Relaxed structures from a DFT study of an ordered monolayer of the phosphonic acid C11H25O4P (R-PO(OH)2 → RPO3H* + H*, R = 11-hydroxyundecyl, H* on a surface anion) on bare monoclinic HfO2(-111)

They can include metastable forms, forms that only their symmetry keeps from distorting, and reference structures, such as a clean host or a free molecule. Many lattices were held, and may come from another functional. Learned potentials proposed many of the starting structures, and made any amorphous part.

A slab (22 C, 50 H, 12 Hf, 32 O and 2 P atoms), relaxed in rev-vdW-DF2 with the first 12 atoms held:
118
Lattice="6.2653 3.6776 0 -5.6051 3.6776 0 0 0 48" pbc="T T F"
O -3.946 3.174 1
O 4.985 4.093 1.448
O -1.22 4.177 1.553
Hf -2.428 2.306 1.904
O 2.559 4.306 1.949
O 1.771 1.988 2.135
Hf 3.791 2.556 2.16
Hf 0.645 3.773 2.445
Hf -5.026 3.994 2.425
O 0.221 5.776 2.943
O -0.571 2.208 3.154
O -3.358 3.061 3.492
O 3.73 2.892 4.132
O 1.031 3.854 4.506
O 0.228 0.257 4.74
Hf -0.125 5.707 5.066
O -1.389 4.095 5.236
Hf -0.285 2.25 5.266
O -2.226 1.671 5.531
Hf -3.336 3.481 5.486
Hf 2.786 3.776 5.761
O 1.777 1.818 6.007
O 1.636 5.596 6.302
O 4.485 2.896 6.639
O -0.282 2.594 7.308
O -3.016 3.595 7.672
O 2.401 3.632 7.873
Hf 1.413 1.699 8.104
O -5.404 3.773 8.482
Hf 1.953 5.629 8.483
O -0.026 5.035 8.616
Hf 4.491 3.262 8.686
Hf -1.25 3.43 8.94
O -2.293 1.552 9.086
O -2.481 5.339 9.427
O 0.488 2.549 9.762
H -2.498 5.354 10.408
H 0.487 1.894 10.523
O 1.755 5.833 10.632
O 4.953 3.035 10.781
O -1.638 3.601 11.049
P 0.723 6.687 11.463
H 2.987 5.371 11.617
O 0.647 0.753 11.655
P -1.723 2.965 12.428
O 3.676 5.325 12.367
H 0.107 1.768 12.507
O -0.344 2.571 13.042
H 0.225 4.931 13.044
H -3.44 4.37 13.076
C 0.614 5.958 13.126
H -1.874 5.072 13.438
C -2.462 4.147 13.536
H 1.652 5.854 13.482
H 4.368 3.249 13.754
H -0.462 0.519 14.013
C -0.187 6.847 14.089
C -2.632 3.781 15.011
H -3.162 2.817 15.121
H 1.176 1.274 15.239
H 2.658 2.194 15.402
H -1.645 3.647 15.491
C -0.15 6.488 15.581
C -3.416 4.91 15.682
H -0.62 5.509 15.777
H 0.9 6.398 15.922
H 3.706 4.013 15.981
H -1.041 1.208 16.091
C 4.745 3.925 16.361
H 0.341 2.468 17.246
C -3.534 4.855 17.201
H 1.876 3.318 17.353
H -4.067 3.939 17.516
C 1.342 2.419 17.716
H -2.526 4.791 17.656
C 4.701 3.825 17.888
H 2.989 5.136 18.034
H -1.728 2.284 18.153
H 4.18 2.902 18.202
H 5.728 3.748 18.294
C 3.999 5.052 18.482
H -0.491 3.87 19.138
C 1.186 2.513 19.231
H 1.073 4.669 19.262
H 0.617 1.642 19.607
C 0.491 3.809 19.647
H 2.182 2.45 19.712
H -4.069 2.782 20.009
C 3.865 5.08 20.006
H -2.496 3.556 20.163
H 3.291 4.198 20.344
H -1.402 1.311 20.474
C -3.082 2.682 20.503
H -1.346 5.369 20.927
H 0.227 6.136 21.131
C 0.284 3.972 21.151
H -0.318 3.132 21.543
C -0.397 5.297 21.494
H 1.255 3.903 21.675
H 0.704 0.526 21.989
C -3.267 2.763 22.019
H -3.301 4.929 22.118
H 2.387 5.59 22.37
H -2.286 2.647 22.519
H 3.371 3.25 22.515
C -3.911 4.077 22.467
C -0.7 5.477 22.983
H 4.867 3.98 23.143
C 4.183 3.117 23.248
H -1.335 4.646 23.332
H 0.234 5.421 23.573
C -4.077 4.18 23.982
H -4.79 3.414 24.336
O 1.016 1.773 24.392
H 1.79 2.367 24.522
O 3.52 3.173 24.529
H -3.112 3.969 24.483
H 4.187 3.188 25.239

A slab (22 C, 50 H, 12 Hf, 32 O and 2 P atoms), relaxed in rev-vdW-DF2 with the first 12 atoms held:
118
Lattice="6.2653 3.6776 0 -5.6051 3.6776 0 0 0 48" pbc="T T F"
O -3.946 3.174 1
O 4.985 4.093 1.448
O -1.22 4.177 1.553
Hf -2.428 2.306 1.904
O 2.559 4.306 1.949
O 1.771 1.988 2.135
Hf 3.791 2.556 2.16
Hf 0.645 3.773 2.445
Hf -5.026 3.994 2.425
O 0.221 5.776 2.943
O -0.571 2.208 3.154
O -3.358 3.061 3.492
O 3.733 2.899 4.129
O 1.033 3.852 4.504
O 0.228 0.261 4.74
Hf -0.121 5.707 5.06
O -1.389 4.097 5.221
Hf -0.284 2.255 5.275
O -2.22 1.675 5.548
Hf -3.334 3.487 5.485
Hf 2.787 3.777 5.754
O 1.779 1.821 6.006
O 1.638 5.596 6.288
O 4.478 2.883 6.631
O -0.26 2.638 7.317
O -2.996 3.615 7.679
O 2.415 3.634 7.873
Hf 1.426 1.708 8.105
O -5.41 3.786 8.394
Hf 1.969 5.639 8.462
O -0.032 5.055 8.645
Hf 4.505 3.264 8.665
Hf -1.246 3.432 8.969
O -2.264 1.556 9.053
O -2.47 5.346 9.471
O 0.495 2.539 9.772
H -2.564 5.331 10.448
O 1.77 5.904 10.507
H 0.561 1.92 10.554
O 5.026 3.242 10.82
O -1.632 3.552 11.115
P 0.855 6.732 11.429
O 0.842 0.754 11.697
H 4.259 4.435 11.682
P -1.603 2.817 12.449
O 3.938 5.098 12.386
H 0.335 1.802 12.534
H 0.223 4.885 12.772
O -0.147 2.615 13.002
C 0.724 5.839 12.989
H 1.758 5.56 13.255
H -3.451 3.935 13.43
C -2.418 3.735 13.75
H -1.916 4.718 13.789
H 4.591 3.107 13.903
C 0.05 6.599 14.138
H -0.158 0.248 14.242
H -2.84 2.043 15.041
C -2.347 3.03 15.11
H -1.292 2.824 15.364
H -0.307 4.875 15.413
C 0.163 5.872 15.479
H 1.229 5.676 15.7
H -4.053 4.04 15.992
C -2.99 3.85 16.228
H -2.512 4.846 16.277
H 4.078 3.176 16.42
C -0.455 6.663 16.634
H 5.622 3.986 16.687
H 2.914 5.839 17.533
C -2.872 3.159 17.585
H -1.802 2.959 17.799
H -0.801 4.971 17.937
C -0.319 5.964 17.986
H 0.749 5.764 18.187
H -4.544 4.144 18.55
C -3.473 3.953 18.745
H -2.996 4.948 18.8
H 3.62 3.275 18.961
C 4.695 3.079 19.152
H 5.172 4.078 19.203
H 2.479 5.909 20.014
C -3.31 3.23 20.08
H -2.232 3.025 20.247
H -1.229 5.052 20.447
C -0.755 6.049 20.499
H 0.317 5.858 20.692
H 0.66 0.486 21.165
C -3.865 3.971 21.299
H -3.387 4.964 21.382
H 3.177 3.337 21.469
C 4.253 3.157 21.665
H 4.715 4.163 21.71
H 2.152 5.854 22.469
H -2.54 2.945 22.645
C -3.624 3.166 22.574
H -1.596 5.118 22.966
C -1.197 6.148 23.023
H -0.124 6.038 23.263
H 0.444 0.31 23.882
H 2.605 3.264 23.917
C -4.072 3.8 23.894
H -3.595 4.785 24.026
C 3.69 3.239 24.133
H 4.031 4.289 24.127
H 2.068 5.568 24.891
H -2.61 2.665 24.997
C -3.698 2.865 25.043
C 3.883 2.646 25.529
H -1.797 5.223 25.479
H -0.705 6.553 25.903
O 2.886 3.056 26.47
C -4.009 3.328 26.45
H -5.096 3.486 26.586
H 2.962 4.016 26.668
H -3.494 4.272 26.699
O 2.714 5.934 27.315
H -3.73 2.491 28.242

A slab (22 C, 50 H, 12 Hf, 32 O and 2 P atoms), relaxed in rev-vdW-DF2 with the first 12 atoms held:
118
Lattice="6.2653 3.6776 0 -5.6051 3.6776 0 0 0 48" pbc="T T F"
O -3.946 3.174 1
O 4.985 4.093 1.448
O -1.22 4.177 1.553
Hf -2.428 2.306 1.904
O 2.559 4.306 1.949
O 1.771 1.988 2.135
Hf 3.791 2.556 2.16
Hf 0.645 3.773 2.445
Hf -5.026 3.994 2.425
O 0.221 5.776 2.943
O -0.571 2.208 3.154
O -3.358 3.061 3.492
O 3.723 2.878 4.127
O 1.029 3.832 4.507
O 0.24 0.279 4.736
Hf -0.122 5.707 5.045
Hf -0.282 2.252 5.314
O -1.381 4.101 5.264
O -2.228 1.677 5.519
Hf -3.335 3.492 5.482
Hf 2.788 3.781 5.741
O 1.794 1.814 6.078
O 1.623 5.602 6.249
O 4.514 2.935 6.606
O -0.3 2.581 7.367
O -3.013 3.471 7.675
O 2.474 3.715 7.843
Hf 1.451 1.684 8.185
Hf 1.934 5.648 8.413
O -5.393 3.782 8.512
O -0.014 5.077 8.502
Hf 4.478 3.157 8.639
Hf -1.257 3.566 8.964
O -2.389 5.351 9.238
O -2.283 1.538 9.312
O 0.54 2.694 9.748
H 3.773 5.22 10.279
O 1.722 5.585 10.496
H 0.782 2.74 10.695
O 5.098 3.125 10.881
O -1.619 3.539 11.046
P 0.908 6.485 11.435
O -4.517 4.112 11.628
H 4.473 4.261 11.812
H 0.65 1.272 12.096
P -1.381 2.752 12.343
O 4.048 5.064 12.28
O 0.094 2.477 12.623
H 0.35 4.707 12.925
C 0.845 5.682 13.039
H 1.901 5.439 13.254
H -3.199 3.779 13.455
C -2.141 3.629 13.716
H -1.692 4.637 13.738
H 4.767 3.009 13.998
H 0.043 0.162 14.206
C 0.24 6.513 14.176
H -2.451 1.924 15.02
C -1.983 2.925 15.068
H -0.911 2.748 15.276
H -0.02 4.82 15.503
C 0.436 5.826 15.529
H 1.516 5.652 15.693
H -3.675 3.91 15.994
C -2.606 3.73 16.21
H -2.141 4.731 16.251
H 4.391 3.129 16.536
H -0.321 0.264 16.743
C -0.134 6.618 16.704
H -2.942 2.046 17.526
C -2.462 3.044 17.567
H -1.389 2.846 17.765
H -0.42 4.912 18
C 0.055 5.909 18.045
H 1.131 5.716 18.208
H -4.121 4.042 18.542
C -3.05 3.843 18.732
H -2.565 4.835 18.781
H 4.02 3.207 19.068
C 5.098 3.006 19.235
H 5.578 4.003 19.291
H 2.901 5.804 20.005
C -2.883 3.123 20.068
H -1.807 2.915 20.232
H -0.809 4.962 20.51
C -0.332 5.958 20.569
H 0.742 5.763 20.745
H -4.511 4.069 21.152
C -3.433 3.868 21.287
H -2.948 4.858 21.369
H 3.617 3.252 21.555
C 4.691 3.055 21.747
H 5.165 4.054 21.805
H 2.577 5.753 22.458
H -2.116 2.843 22.644
C -3.2 3.064 22.564
H -1.184 5.006 23.028
C -0.771 6.03 23.097
H 0.299 5.904 23.341
C -3.657 3.7 23.881
H -4.747 3.884 23.861
H 3.037 3.165 23.979
H -3.185 4.687 24.014
C 4.118 3.121 24.208
H 4.476 4.166 24.215
H 2.484 5.467 24.876
H -2.202 2.576 25.006
C -3.291 2.768 25.036
H -1.426 5.095 25.545
C 4.28 2.515 25.601
H -0.307 6.393 25.988
C -3.632 3.228 26.438
O 3.283 2.946 26.529
H -4.72 3.392 26.547
H 3.35 3.912 26.697
H -3.119 4.168 26.704
O -3.2 2.153 27.309
H -3.409 2.38 28.232

A slab (11 C, 25 H, 12 Hf, 28 O and 1 P atoms), relaxed in rev-vdW-DF2 with the first 12 atoms held:
77
Lattice="6.2653 3.6776 0 -5.6051 3.6776 0 0 0 48" pbc="T T F"
O -3.946 3.174 1
O 4.985 4.093 1.448
O -1.22 4.177 1.553
Hf -2.428 2.306 1.904
O 2.559 4.306 1.949
O 1.771 1.988 2.135
Hf 3.791 2.556 2.16
Hf 0.645 3.773 2.445
Hf -5.026 3.994 2.425
O 0.221 5.776 2.943
O -0.571 2.208 3.154
O -3.358 3.061 3.492
O 3.721 2.886 4.122
O 1.03 3.829 4.504
O 0.245 0.28 4.738
Hf -0.12 5.709 5.049
Hf -0.278 2.254 5.302
O -1.379 4.099 5.26
O -2.219 1.677 5.511
Hf -3.332 3.48 5.484
Hf 2.787 3.791 5.74
O 1.803 1.814 6.077
O 1.631 5.597 6.252
O 4.497 2.942 6.582
O -0.287 2.597 7.366
O -2.991 3.44 7.684
O 2.485 3.741 7.883
Hf 1.463 1.653 8.16
O -5.403 3.775 8.444
O -0.026 5.085 8.409
Hf 1.925 5.667 8.473
Hf 4.451 3.185 8.626
Hf -1.196 3.579 8.955
O -2.4 5.318 9.221
O -2.299 1.646 9.441
O 0.47 2.486 9.78
H 3.966 5.096 10.398
O 1.529 5.437 10.523
H 0.783 2.839 10.632
O 4.984 3.133 10.677
O -0.703 4.284 11.074
P 0.13 5.573 11.235
H -4.711 3.986 11.996
C -4.664 3.421 12.945
C 0.519 5.993 12.943
H -3.665 2.948 12.959
H 1.994 2.248 13.051
H -0.419 6.349 13.403
H 0.842 5.097 13.496
H -0.152 1.275 14.001
C 0.82 0.751 14.086
C 1.955 1.777 14.054
H 3.096 4.298 14.107
H -2.681 4.931 14.171
H 0.873 3.41 14.962
H -2.122 2.696 15.118
C 1.825 2.867 15.118
H -4.8 3.914 15.066
C 2.99 3.857 15.119
H 3.935 3.316 15.317
H 1.914 5.543 15.947
H -1.116 4.789 16.012
C -2.226 2.265 16.134
H 1.739 2.398 16.118
C 2.85 4.983 16.145
H -1.303 1.688 16.327
H -3.284 3.948 17
C -1.164 4.386 17.041
C -2.332 3.402 17.15
H -0.214 3.845 17.211
H 2.748 4.544 17.158
H 0.628 6.121 17.845
O -0.245 6.553 17.783
H 3.391 2.406 17.886
C -1.256 5.554 18.012
H -2.372 2.979 18.172
H -1.214 5.192 19.058

A slab (11 C, 25 H, 12 Hf, 28 O and 1 P atoms), relaxed in rev-vdW-DF2 with the first 12 atoms held:
77
Lattice="6.2653 3.6776 0 -5.6051 3.6776 0 0 0 48" pbc="T T F"
O -3.946 3.174 1
O 4.985 4.093 1.448
O -1.22 4.177 1.553
Hf -2.428 2.306 1.904
O 2.559 4.306 1.949
O 1.771 1.988 2.135
Hf 3.791 2.556 2.16
Hf 0.645 3.773 2.445
Hf -5.026 3.994 2.425
O 0.221 5.776 2.943
O -0.571 2.208 3.154
O -3.358 3.061 3.492
O 3.72 2.888 4.123
O 1.029 3.83 4.505
O 0.244 0.278 4.739
Hf -0.122 5.709 5.051
Hf -0.278 2.253 5.298
O -1.38 4.099 5.265
O -2.22 1.677 5.51
Hf -3.333 3.477 5.484
Hf 2.785 3.792 5.744
O 1.806 1.813 6.074
O 1.628 5.596 6.256
O 4.493 2.941 6.587
O -0.284 2.592 7.36
O -2.999 3.433 7.685
O 2.484 3.746 7.887
Hf 1.463 1.647 8.154
O -0.023 5.087 8.415
O -5.409 3.774 8.453
Hf 1.919 5.669 8.489
Hf 4.447 3.187 8.631
Hf -1.197 3.573 8.944
O -2.402 5.318 9.209
O -2.306 1.646 9.454
O 0.473 2.478 9.768
H 3.972 5.099 10.411
H 0.775 2.798 10.635
O 1.514 5.482 10.561
O 4.95 3.126 10.707
O -0.721 4.262 11.005
P 0.095 5.556 11.236
H 3.12 2.027 12.674
C 0.36 5.744 13.012
H 1.321 5.251 13.244
H 0.494 6.824 13.201
H 0.613 1.898 13.629
H -0.838 4.07 13.643
C 3.458 2.098 13.725
C -0.759 5.147 13.871
H 3.502 3.178 13.972
H -3.183 3.994 14.363
C 1.045 1.955 14.649
C -3.143 5.064 14.644
H -1.75 1.727 14.702
H 1.077 3.031 14.907
H -0.451 5.216 14.931
H 0.122 0.142 15.381
C 0.139 1.218 15.639
C -1.292 1.746 15.712
H -2.75 5.084 15.682
H 2.224 5.284 15.833
H -1.275 2.805 16.029
H 4.053 3.57 16.343
H 0.589 1.276 16.65
C 4.104 4.623 16.682
C 2.685 5.17 16.834
H -0.033 5.168 16.963
H 1.678 3.291 17.216
H -3.534 2.513 17.263
C 1.795 4.277 17.701
H 4.595 4.607 17.674
C 0.414 4.863 17.931
O -0.403 3.858 18.56
H 0.48 5.767 18.567
H 2.276 4.093 18.679
H -1.251 4.262 18.818

A slab (11 C, 25 H, 12 Hf, 28 O and 1 P atoms), relaxed in rev-vdW-DF2 with the first 12 atoms held:
77
Lattice="6.2653 3.6776 0 -5.6051 3.6776 0 0 0 48" pbc="T T F"
O -3.946 3.174 1
O 4.985 4.093 1.448
O -1.22 4.177 1.553
Hf -2.428 2.306 1.904
O 2.559 4.306 1.949
O 1.771 1.988 2.135
Hf 3.791 2.556 2.16
Hf 0.645 3.773 2.445
Hf -5.026 3.994 2.425
O 0.221 5.776 2.943
O -0.571 2.208 3.154
O -3.358 3.061 3.492
O 3.73 2.895 4.127
O 1.032 3.849 4.505
O 0.231 0.275 4.738
Hf -0.11 5.704 5.031
O -1.384 4.099 5.228
Hf -0.286 2.259 5.317
Hf -3.339 3.496 5.486
O -2.222 1.674 5.561
Hf 2.762 3.79 5.741
O 1.792 1.816 6.043
O 1.624 5.616 6.275
O 4.493 2.884 6.598
O -0.236 2.677 7.355
O -2.995 3.561 7.667
O 2.396 3.682 7.826
Hf 1.484 1.716 8.166
Hf 4.508 3.219 8.546
O -5.373 3.806 8.487
Hf 2.034 5.655 8.472
O 0.083 5.068 8.823
O -2.201 1.499 9.025
Hf -1.282 3.509 8.973
O -2.356 5.408 9.255
O 0.521 2.528 9.938
H 1.003 3.247 10.396
O 2.012 6.014 10.55
O -1.961 3.398 11.004
H 1.083 1.276 11.28
P -3.356 3.085 11.549
H 3.588 4.046 11.768
O -4.116 4.411 12.016
H -1.325 1.082 12.657
C 3.874 4.484 12.745
H -1.145 5.435 12.697
C 3.038 5.746 13.016
H 2.005 5.475 13.292
H -0.396 3.178 13.711
C -0.995 5.906 13.689
H 0.053 6.259 13.714
H -2.806 2.656 13.847
H 2.633 3.081 13.816
C 3.682 3.432 13.836
H 0.311 0.952 14.732
C -0.29 3.66 14.704
H 0.761 4.009 14.747
H 3.842 3.897 14.829
H -2.272 4.53 14.75
C -1.219 4.869 14.79
H 1.512 6.062 15.642
C 0.411 1.426 15.728
H 1.463 1.77 15.787
H -1.573 2.27 15.764
C -0.528 2.628 15.808
H -1.1 5.353 15.78
H -3.484 3.127 16.632
H 1.999 3.838 16.632
C 1.718 6.505 16.635
C 0.171 0.382 16.821
H -0.426 3.113 16.799
H 5.371 3.763 16.823
O 2.325 4.262 17.449
C 1.52 5.43 17.695
H 0.362 0.838 17.811
H 0.449 5.155 17.77
H 1.834 5.797 18.685
